Relaxed surfaces of Zn7Mg12Cu2 (P-3)

Miller indices refer to the conventional cell with roughly a = 5.2 Å, c = 15.8 Å. A slab's termination, or an adsorbate's site, needn't be the most stable one. Unless it was free, the lattice is the bulk crystal's, which may come from another functional.

A (0001) slab with Cl added as an adsorbate (1 Cl, 2 Cu, 12 Mg and 7 Zn atoms), relaxed in r2SCAN with the first 15 atoms held:
22
Lattice="5.2187 0 0 -2.6094 4.5195 0 0 0 27.5228" pbc="T T F"
Mg 3.512 0.048 5.823
Mg 0.895 1.454 5.823
Mg 3.421 3.018 5.823
Mg 0 3.013 8.138
Cu 0 0 8.243
Mg 2.609 1.507 8.743
Zn 0.013 1.505 10.413
Zn -1.312 3.755 10.413
Zn 1.299 3.778 10.413
Mg 2.609 1.507 11.979
Zn 0 0 12.511
Mg 0 3.013 13.043
Zn 1.31 0.741 14.61
Zn 3.922 0.764 14.61
Zn 2.596 3.014 14.61
Mg 0.002 3.015 16.229
Cu 5.214 0.001 16.804
Mg 2.613 1.506 16.884
Mg 0.779 1.506 19.105
Mg -1.71 3.085 19.12
Mg 0.9 4.452 19.128
Cl 5.215 0.001 20.981

A (0001) slab (2 Cu, 12 Mg and 7 Zn atoms), relaxed in r2SCAN with the first 15 atoms held:
21
Lattice="5.2187 0 0 -2.6094 4.5195 0 0 0 27.5228" pbc="T T F"
Mg 3.512 0.048 5.823
Mg 0.895 1.454 5.823
Mg 3.421 3.018 5.823
Mg 0 3.013 8.138
Cu 0 0 8.243
Mg 2.609 1.507 8.743
Zn 0.013 1.505 10.413
Zn -1.312 3.755 10.413
Zn 1.299 3.778 10.413
Mg 2.609 1.507 11.979
Zn 0 0 12.511
Mg 0 3.013 13.043
Zn 1.31 0.741 14.61
Zn 3.922 0.764 14.61
Zn 2.596 3.014 14.61
Mg 0 3.013 16.288
Cu 0 0.002 16.766
Mg 2.608 1.505 16.883
Mg 0.814 1.507 19.187
Mg -1.709 3.072 19.176
Mg 0.907 4.474 19.184

A (0001) slab with OH added as an adsorbate (2 Cu, 1 H, 12 Mg, 1 O and 7 Zn atoms), relaxed in r2SCAN with the first 15 atoms held:
23
Lattice="5.2187 0 0 -2.6094 4.5195 0 0 0 27.5228" pbc="T T F"
Mg 3.512 0.048 5.823
Mg 0.895 1.454 5.823
Mg 3.421 3.018 5.823
Mg 0 3.013 8.138
Cu 0 0 8.243
Mg 2.609 1.507 8.743
Zn 0.013 1.505 10.413
Zn -1.312 3.755 10.413
Zn 1.299 3.778 10.413
Mg 2.609 1.507 11.979
Zn 0 0 12.511
Mg 0 3.013 13.043
Zn 1.31 0.741 14.61
Zn 3.922 0.764 14.61
Zn 2.596 3.014 14.61
Mg 0 3.013 16.261
Cu 0 0 16.774
Mg 2.609 1.507 16.903
Mg 0.785 1.492 19.164
Mg -1.709 3.094 19.164
Mg 0.925 4.453 19.164
O 0 0 20.304
H 0 0 21.264

A (0001) slab with OH added as an adsorbate (2 Cu, 1 H, 12 Mg, 1 O and 7 Zn atoms), relaxed in r2SCAN with the first 15 atoms held:
23
Lattice="5.2187 0 0 -2.6094 4.5195 0 0 0 27.5228" pbc="T T F"
Mg 3.512 0.048 5.823
Mg 0.895 1.454 5.823
Mg 3.421 3.018 5.823
Mg 0 3.013 8.138
Cu 0 0 8.243
Mg 2.609 1.507 8.743
Zn 0.013 1.505 10.413
Zn -1.312 3.755 10.413
Zn 1.299 3.778 10.413
Mg 2.609 1.507 11.979
Zn 0 0 12.511
Mg 0 3.013 13.043
Zn 1.31 0.741 14.61
Zn 3.922 0.764 14.61
Zn 2.596 3.014 14.61
Mg 0 3.013 16.259
Cu 0 0 16.801
Mg 2.609 1.507 16.87
Mg -0.822 1.485 19.143
Mg 1.734 3.066 19.143
Mg -0.913 4.489 19.143
O 0 3.013 20.191
H 0 3.013 21.153
